Crystal record: YCo2Ni2Sn (Cmmm)

YCo2Ni2Sn was built from LaNi4Ge (Cmmm; itself a constructed crystal) by replacing La by Y, then replacing Ge by Sn, then replacing 50% of the Ni by Co in an ordered pattern.

Method
r2SCAN: meta-GGA DFT (our DFT code), gave the structure
HSE06: hybrid DFT (our DFT code), relaxed for itself
PBEsol: plane-wave DFT (our DFT code), relaxed for itself

Computing times, on virtual CPUs of a shared AMD EPYC server
Method | k-points | One run
r2SCAN (our DFT code) | 9×9×10 | 3.1 min on 1 CPU
PBEsol (our DFT code) | 9×9×10 | 1.8 min on 1 CPU
SCAN+rVV10 (VASP) | 9×9×10 | not given
r2SCAN+rVV10 (our DFT code) | 9×9×10 | 94 s on 1 CPU
HSEsol (our DFT code) | 7×7×8 | 56 s on 8 CPUs
HSE06 (our DFT code) | 7×7×8 | 58 s on 8 CPUs
PBEsol+DMFT (w2dynamics) | 8×8×8 | not given
One run is the wall time to compute the 6-atom cell from scratch, at fixed geometry with those k-points, plus any analysis of its bands, orbitals and charges, which differs between methods. DMFT's k-points and times are for primitive cells, which can have fewer atoms, and one run covers its bands and all the iterations of its loop.

r2SCAN tends to overstate a metal's moments. HSE06 tends to make a metal's bands too wide and its moments too large, so a GGA is often nearer to measurement. Bulk YCo2Ni2Sn was computed with parallel spins. At its relaxed geometry under PBEsol, one antiparallel start ends within 15 meV per magnetic atom, so the true order is left open. That test may not hold for r2SCAN, which finds much larger moments.

Structure
The crystal is orthorhombic (Cmmm). Its primitive cell in POSCAR format:
YCo2Ni2Sn
1.0
2.4774 -4.5798 0
2.4774 4.5798 0
0 0 4.1115
Ni Co Sn Y
2 2 1 1
Direct
0 0.5 0.5
0.5 0 0.5
0.6934 0.3066 0
0.3066 0.6934 0
0.5 0.5 0.5
0 0 0

Properties
Formation energy (eV/atom): r2SCAN gives −0.211, HSE06 gives −0.368, PBEsol gives −0.247
Spin moment per atom (μB): r2SCAN gives 0.70, HSE06 gives 0.73, PBEsol gives 0.30
Volume per atom (Å³): r2SCAN gives 15.55, HSE06 gives 16.08, PBEsol gives 14.68
Bulk modulus (GPa): PBEsol gives 147

It has no band gap in r2SCAN, and the states at the Fermi level are mainly Co d and Ni d. It has none in HSEsol or HSE06 either. Dynamical mean-field theory (PBEsol+DMFT in w2dynamics; U = 7.3 eV and J = 0.88 eV on Co d; U = 8.5 eV and J = 0.93 eV on Ni d) describes the paramagnet at 600 K. Such results depend on U and J. The paramagnet is a Fermi liquid. It has a mass enhancement of 2.3 and unscreened d moments of up to 0.8 μB.

Stability
At 0 K, PBEsol finds no imaginary vibration at the zone centre, though the machine-learned potential PET-OMat-S finds it unstable, with imaginary vibration in a supercell of 48 atoms (down to 43i cm⁻¹). Its r2SCAN energy of mixing from YNi4Sn and YCo4Sn in the Cmmm structure is +60 meV/atom.